Relaxed surfaces of Ba4Zn5As4O3 (Pmna)

Miller indices refer to the conventional cell with roughly a = 39.1 Å, b = 5.9 Å, c = 5.9 Å. A slab's termination, or an adsorbate's site, needn't be the most stable one. Unless it was free, the lattice is the bulk crystal's, which may come from another functional.

A (100) slab (16 As, 16 Ba, 12 O and 20 Zn atoms), relaxed in r2SCAN with the first 52 atoms held:
64
Lattice="5.9073 0 0 0 5.9073 0 0 0 54.9535" pbc="T T F"
As 0 0 12.736
As 2.954 2.954 12.736
Zn 1.478 1.476 14.245
Zn 4.432 1.478 14.22
Zn 1.476 4.429 14.22
Zn 4.429 4.432 14.245
As 2.954 0 15.72
As 0 2.954 15.719
Ba 0 0 17.455
Ba 2.954 2.954 17.455
Zn 2.954 0 19.23
O 1.635 1.318 19.23
O 4.589 1.635 19.23
Zn 0 2.954 19.23
O 1.318 4.272 19.23
O 4.272 4.589 19.23
Ba 0 0 21.005
Ba 2.954 2.954 21.005
As 2.954 0 22.74
As 0 2.954 22.741
Zn 1.478 1.476 24.215
Zn 4.432 1.478 24.24
Zn 1.476 4.429 24.24
Zn 4.429 4.432 24.215
As 0 0 25.724
As 2.954 2.954 25.724
Ba 2.954 0 27.476
Ba 0 2.954 27.477
O 4.43 1.477 29.019
O 1.477 4.43 29.019
Ba 0 0 30.56
Ba 2.954 2.954 30.561
As 2.954 0 32.313
As 0 2.954 32.313
Zn 1.478 1.478 33.822
Zn 4.432 1.476 33.797
Zn 1.476 4.432 33.797
Zn 4.429 4.429 33.822
As 0 0 35.296
As 2.954 2.954 35.297
Ba 2.954 0 37.032
Ba 0 2.954 37.032
Zn 0 0 38.807
O 4.589 1.318 38.807
O 1.635 1.635 38.807
Zn 2.954 2.954 38.807
O 4.272 4.272 38.807
O 1.318 4.589 38.807
Ba 2.954 0 40.582
Ba 0 2.954 40.582
As 0 0 42.318
As 2.954 2.954 42.318
Ba 0 0 7.984
O 4.678 1.23 9.463
O 1.23 4.678 9.463
Ba 2.954 0 10.934
Ba 0 2.954 10.934
Zn 1.439 1.439 43.806
Zn 4.471 1.437 43.807
Zn 1.437 4.471 43.807
Zn 4.468 4.468 43.806
As 2.954 0 45.305
As 0 2.954 45.305
Ba 2.954 2.954 46.513

A (100) slab (16 As, 16 Ba, 12 O and 20 Zn atoms), relaxed in r2SCAN with the first 50 atoms held:
64
Lattice="5.9073 0 0 0 5.9073 0 0 0 53.2019" pbc="T T F"
As 0 0 12.736
As 2.954 2.954 12.736
Zn 1.478 1.476 14.245
Zn 4.432 1.478 14.22
Zn 1.476 4.429 14.22
Zn 4.429 4.432 14.245
As 2.954 0 15.72
As 0 2.954 15.72
Ba 0 0 17.456
Ba 2.954 2.954 17.456
Zn 2.954 0 19.231
O 1.635 1.318 19.231
O 4.589 1.635 19.231
Zn 0 2.954 19.231
O 1.318 4.272 19.231
O 4.272 4.589 19.231
Ba 0 0 21.006
Ba 2.954 2.954 21.006
As 2.954 0 22.741
As 0 2.954 22.741
Zn 1.478 1.476 24.216
Zn 4.432 1.478 24.241
Zn 1.476 4.429 24.241
Zn 4.429 4.432 24.216
As 0 0 25.725
As 2.954 2.954 25.725
Ba 2.954 0 27.477
Ba 0 2.954 27.478
O 4.43 1.477 29.019
O 1.477 4.43 29.019
Ba 0 0 30.561
Ba 2.954 2.954 30.561
As 2.954 0 32.313
As 0 2.954 32.314
Zn 1.478 1.478 33.822
Zn 4.432 1.476 33.797
Zn 1.476 4.432 33.797
Zn 4.429 4.429 33.822
As 0 0 35.297
As 2.954 2.954 35.297
Ba 2.954 0 37.033
Ba 0 2.954 37.033
Zn 0 0 38.808
O 4.589 1.318 38.808
O 1.635 1.635 38.808
Zn 2.954 2.954 38.808
O 4.272 4.272 38.808
O 1.318 4.589 38.808
Ba 2.954 0 40.583
Ba 0 2.954 40.583
Ba 0 0 8.118
Ba 2.954 2.954 8.117
O 4.43 1.477 9.423
O 1.477 4.43 9.423
Ba 2.954 0 11.057
Ba 0 2.954 11.057
As 0 0 42.282
As 2.954 2.954 42.282
Zn 1.479 1.479 43.841
Zn 4.433 1.475 43.841
Zn 1.475 4.432 43.841
Zn 4.429 4.429 43.841
As 2.954 0 45.263
As 0 2.954 45.263

A (211) slab (48 As, 48 Ba, 36 O and 60 Zn atoms), relaxed in r2SCAN with the first 69 atoms held:
192
Lattice="8.3542 0 0 0 40.0355 0 0 0 28.0555" pbc="T T F"
Ba 0 5.45 12.034
Ba 4.177 5.451 12.034
Ba 2.089 35.249 11.985
Ba 6.266 35.249 11.985
O 0 37.032 12.136
O 2.088 6.958 12.356
O 6.266 6.958 12.355
Zn 2.089 16.967 12.356
O 4.401 16.967 12.356
Zn 6.266 16.967 12.356
O 8.13 16.967 12.356
O 2.089 26.976 12.355
O 6.265 26.976 12.356
O 4.177 36.938 12.575
Ba 0 28.483 12.677
Ba 4.177 28.484 12.677
Ba 2.089 38.721 12.726
Ba 6.266 38.721 12.726
As 0 10.18 13.043
As 4.177 10.18 13.043
As 2.089 20.4 13.088
As 6.266 20.4 13.088
Zn 0 1.825 13.394
Zn 4.177 1.825 13.397
Zn 2.089 11.631 13.351
Zn 6.266 11.631 13.354
Zn 4.179 21.843 13.396
Zn 8.353 21.843 13.396
Zn 2.087 31.649 13.353
Zn 6.267 31.649 13.353
As 2.089 3.3 13.711
As 6.266 3.3 13.711
As 0 33.116 13.666
As 4.177 33.116 13.666
Ba 0 14.795 14.028
Ba 4.177 14.795 14.028
Ba 2.089 25.033 14.076
Ba 6.266 25.032 14.076
O 2.089 16.578 14.179
Zn 0 36.549 14.398
O 1.864 36.549 14.398
Zn 4.177 36.549 14.398
O 6.49 36.549 14.398
O 6.266 16.484 14.618
Ba 2.089 8.03 14.72
Ba 6.266 8.03 14.72
Ba 0 18.267 14.769
Ba 4.177 18.267 14.769
As 2.089 29.762 15.086
As 6.266 29.762 15.086
As 0 39.982 15.131
As 4.177 39.982 15.131
Zn 2.087 1.414 15.444
Zn 6.267 1.414 15.444
Zn 0.002 11.22 15.4
Zn 4.175 11.22 15.4
Zn 2.089 21.432 15.442
Zn 6.266 21.431 15.445
Zn 0 31.237 15.402
Zn 4.177 31.238 15.399
As 2.089 12.662 15.708
As 6.266 12.662 15.708
As 0 22.882 15.753
As 4.177 22.882 15.753
Ba 0 4.579 16.119
Ba 4.177 4.578 16.119
Ba 2.089 34.377 16.07
Ba 6.266 34.377 16.07
O 4.177 36.16 16.221
Ba 0.001 6.418 7.979
Ba 4.18 6.419 7.979
Ba 6.226 36.195 8.037
Zn 2.212 18.351 8.209
O 4.428 38.121 8.151
O 0.48 17.849 8.318
O 4.029 18.048 8.324
Ba 2.119 39.066 8.404
Zn 5.826 18.711 8.505
O 8.139 37.964 8.491
Ba 4.163 29.246 8.586
Ba 8.346 29.242 8.585
O 2.09 7.393 8.728
O 2.077 27.885 8.74
O 6.253 27.895 8.729
O 6.267 7.363 8.768
As 2.087 21.23 8.843
As 6.22 21.202 8.815
Ba 6.258 39.688 8.756
As 0.003 11.232 8.949
As 4.181 11.227 8.95
As 6.27 3.846 9.24
As 2.091 3.981 9.387
Zn 8.349 22.242 9.395
Zn 4.143 22.293 9.405
As 4.176 33.847 9.368
As 8.336 33.864 9.383
Zn 0.035 2.721 9.539
Zn 4.148 2.722 9.532
Zn 2.094 12.282 9.499
Zn 6.268 12.282 9.497
Zn 2.076 32.671 9.523
Zn 6.259 32.622 9.565
Ba 0.037 15.823 9.696
Ba 4.206 15.829 9.827
O 6.278 17.513 9.988
Ba 2.082 25.885 10.133
Ba 6.258 25.907 10.139
Zn 4.138 37.435 10.14
O 6.015 37.31 10.336
Zn 0.098 37.405 10.278
O 2.261 37.525 10.351
Ba 2.09 8.941 10.601
Ba 6.267 8.943 10.615
O 2.157 17.341 10.561
Ba 0.015 19.073 10.596
Ba 4.07 19.166 10.879
As 0.038 0.764 11.037
As 4.149 0.761 11.027
As 2.083 30.625 10.956
As 6.262 30.578 10.98
Zn 0.001 12.166 11.306
Zn 4.182 12.163 11.308
Zn 2.073 22.207 11.258
Zn 6.252 22.179 11.28
Zn 4.181 32.131 11.327
Zn 8.34 32.132 11.325
Zn 2.093 2.27 11.367
Zn 6.267 2.253 11.354
As 4.183 23.695 11.539
As 8.327 23.679 11.516
As 2.091 13.66 11.653
As 6.268 13.666 11.655
O 2.085 26.026 16.388
O 6.259 26.027 16.409
O 2.095 6.16 16.526
O 6.263 6.157 16.523
O 0.179 16.111 16.517
O 3.998 16.113 16.515
Zn 6.266 16.107 16.474
Zn 2.088 16.094 16.591
Ba 2.191 37.988 16.601
O 8.279 36.171 16.669
Ba 4.171 27.679 16.833
Ba 8.345 27.678 16.833
Ba 6.283 37.805 16.811
As 4.18 9.245 17.114
As 8.353 9.244 17.114
As 2.089 19.487 17.198
As 6.265 19.484 17.199
Zn 0.023 0.947 17.502
Zn 4.203 0.961 17.53
Zn 2.089 10.825 17.462
Zn 6.266 10.836 17.458
Zn 4.178 21.007 17.498
Zn 8.352 21.005 17.497
Zn 2.055 30.725 17.518
Zn 6.244 30.73 17.468
As 4.121 32.196 17.771
As 8.332 32.225 17.796
As 2.092 2.415 17.852
As 6.304 2.415 17.85
Ba 2.085 24.239 18.03
Ba 6.263 24.225 18.033
Ba 0.026 13.913 18.198
Ba 4.152 13.913 18.197
O 6.265 15.788 18.364
O 2.204 35.903 18.372
Ba 2.09 7.311 18.543
Ba 6.267 7.305 18.539
Zn 4.027 36.082 18.504
Zn 0.451 36.613 18.503
O 5.758 35.444 18.632
O 2.089 15.794 18.671
Ba 0.028 17.405 18.785
Ba 4.149 17.405 18.785
Zn 6.278 0.216 19.144
Zn 2.146 0.23 19.167
Zn 4.132 30.099 19.213
Zn 8.349 30.119 19.218
As 4.205 39.008 19.223
Zn 4.182 10.536 19.325
Zn 8.35 10.536 19.324
Zn 2.088 20.965 19.31
Zn 6.264 20.956 19.306
As 2.06 28.839 19.257
As 6.245 28.91 19.297
As 0.053 38.999 19.309
As 4.177 22.06 19.794
As 8.352 22.059 19.793
As 2.089 11.568 19.874
As 6.266 11.597 19.865
Ba 6.161 33.528 19.861

A (111) slab (48 As, 48 Ba, 36 O and 60 Zn atoms), relaxed in r2SCAN:
192
Lattice="8.3542 0 0 4.1771 39.3763 0 0 0 27.884" pbc="T T F"
O 6.201 19.43 7.913
Ba 4.241 20.778 7.927
Ba 8.295 20.488 7.955
O 8.304 39.178 8.017
Ba 6.207 0.839 8.065
Ba 2.152 1.047 8.098
As 4.175 25.153 8.092
As 8.361 25.224 8.145
Zn 6.285 24.05 8.387
Zn 10.428 24.032 8.392
As 2.099 6.02 8.523
As 6.277 6.03 8.531
Zn 4.191 4.796 8.607
Zn 8.362 4.79 8.608
Ba 8.36 30.342 8.648
Ba 4.183 30.351 8.64
O 6.268 29.122 9.048
O 10.457 29.125 9.051
As 8.303 35.352 9.199
As 6.255 14.912 9.32
As 4.171 35.355 9.295
As 2.091 14.938 9.351
Zn 6.247 34.119 9.393
Zn 10.409 34.17 9.385
Ba 2.09 10.448 9.542
Ba 6.269 10.448 9.546
Zn 8.025 38.03 9.539
Zn 4.169 13.771 9.623
Zn 8.356 13.786 9.625
Zn 6.022 18.77 9.639
O 3.943 19.008 9.741
O 6.01 38.609 9.721
O 8.7 18.909 9.765
Zn 4.259 37.919 9.841
O 10.912 38.675 9.754
Zn 2.145 18.904 10.041
As 4.191 2.779 10.137
As 8.362 2.779 10.141
As 6.278 22.132 10.076
As 10.434 22.101 10.083
Zn 4.169 23.699 10.165
Zn 8.364 23.703 10.166
Ba 6.256 27.041 10.307
Ba 10.45 27.04 10.307
Zn 2.092 4.27 10.44
Zn 6.282 4.271 10.435
As 10.428 32.122 10.839
As 6.251 32.096 10.865
Ba 4.183 7.245 10.97
Ba 8.36 7.242 10.97
O 2.091 8.862 11.199
O 6.272 8.863 11.207
Zn 4.159 33.607 11.229
Zn 8.337 33.598 11.191
As 4.176 11.934 11.416
As 8.358 11.942 11.418
Zn 6.264 13.536 11.453
Zn 2.087 13.555 11.473
Ba 8.311 16.805 11.461
O 6.238 18.449 11.475
O 8.324 38.284 11.511
Ba 4.194 16.742 11.591
Ba 10.361 36.617 11.659
Ba 6.299 36.51 11.804
Ba 6.273 0.657 11.935
Ba 2.108 0.64 11.995
Ba 8.302 20.329 12.043
O 2.126 18.499 12.075
Ba 4.222 20.36 12.102
O 4.218 38.189 12.09
Zn 6.27 23.529 12.236
Zn 10.436 23.491 12.242
As 4.169 24.966 12.367
As 8.358 24.976 12.375
Zn 4.183 3.88 12.495
Zn 8.366 3.861 12.497
O 6.252 28.384 12.572
O 10.434 28.386 12.571
Ba 4.164 29.97 12.659
Ba 8.341 29.969 12.662
As 2.097 5.354 12.841
As 6.274 5.352 12.836
Zn 10.436 33.174 13.246
Zn 6.248 33.168 13.26
Ba 2.091 10.065 13.51
Ba 6.272 10.071 13.512
Zn 4.169 13.376 13.578
Zn 8.361 13.382 13.573
As 6.263 14.833 13.626
As 2.089 14.864 13.639
As 4.158 34.629 13.589
As 8.351 34.607 13.58
Zn 2.089 18.359 13.942
Zn 6.266 18.359 13.942
O 8.106 18.367 13.919
Zn 4.177 38.047 13.942
Zn 8.354 38.047 13.942
O 10.2 38.06 13.908
O 4.425 18.351 13.965
O 6.508 38.034 13.976
As 10.443 21.854 14.245
As 4.18 2.11 14.304
As 8.373 2.088 14.295
As 6.269 21.885 14.258
Zn 4.171 23.335 14.311
Zn 8.362 23.341 14.306
Ba 6.26 26.647 14.372
Ba 10.44 26.653 14.374
Zn 2.096 3.544 14.638
Zn 6.284 3.55 14.624
As 6.257 31.366 15.048
As 10.435 31.363 15.043
Ba 4.19 6.749 15.222
Ba 8.367 6.748 15.225
O 2.098 8.331 15.313
O 6.279 8.334 15.312
Zn 8.348 32.838 15.389
Zn 4.165 32.857 15.387
As 4.173 11.742 15.509
As 8.363 11.752 15.517
Zn 2.095 13.226 15.642
Zn 6.261 13.189 15.648
Ba 4.229 16.388 15.841
Ba 8.309 16.358 15.782
O 2.051 18.219 15.809
O 4.136 37.905 15.794
Ba 6.258 36.06 15.949
Ba 10.424 36.077 15.889
Ba 6.232 0.208 16.08
Ba 2.171 0.101 16.225
Ba 8.337 19.975 16.293
O 6.293 18.269 16.409
Ba 4.22 19.913 16.423
Zn 6.267 23.182 16.431
Zn 10.444 23.163 16.411
O 8.385 37.81 16.373
As 4.173 24.776 16.466
As 8.355 24.783 16.468
Zn 4.195 3.119 16.693
Zn 8.372 3.11 16.655
O 6.259 27.855 16.677
O 10.44 27.856 16.685
Ba 4.171 29.476 16.914
Ba 8.349 29.472 16.914
As 2.103 4.596 17.045
As 6.281 4.621 17.02
Zn 6.25 32.446 17.449
Zn 10.439 32.448 17.444
Ba 2.081 9.677 17.577
Ba 6.275 9.676 17.577
Zn 4.167 13.015 17.718
Zn 8.362 13.019 17.719
As 4.169 33.938 17.744
As 8.34 33.939 17.747
As 2.097 14.616 17.801
As 6.253 14.585 17.808
Zn 2.032 17.813 17.843
Zn 4.095 38.175 18.043
O 8.588 17.71 18.143
O 3.831 17.808 18.119
O 5.797 37.419 18.13
Zn 6.509 17.947 18.245
O 10.699 37.485 18.163
Zn 4.176 22.932 18.259
Zn 8.363 22.947 18.261
Ba 6.262 26.269 18.338
Ba 10.442 26.269 18.342
Zn 8.684 38.064 18.345
Zn 2.122 2.547 18.499
Zn 6.285 2.599 18.491
As 10.44 21.78 18.533
As 8.36 1.362 18.589
As 6.276 21.805 18.564
As 4.228 1.366 18.685
O 2.074 7.592 18.833
O 6.263 7.596 18.836
Ba 4.171 6.375 19.236
Ba 8.348 6.367 19.244
Zn 4.169 31.927 19.276
Zn 8.34 31.922 19.277
As 6.255 30.687 19.353
As 10.432 30.698 19.361
Zn 2.103 12.686 19.492
Zn 6.247 12.668 19.497
As 4.17 11.493 19.739
As 8.356 11.564 19.792
Ba 10.38 35.671 19.786
Ba 6.324 35.879 19.819
Ba 4.236 16.229 19.929
O 8.404 36.915 19.867
Ba 8.29 15.94 19.957
O 6.33 17.287 19.971
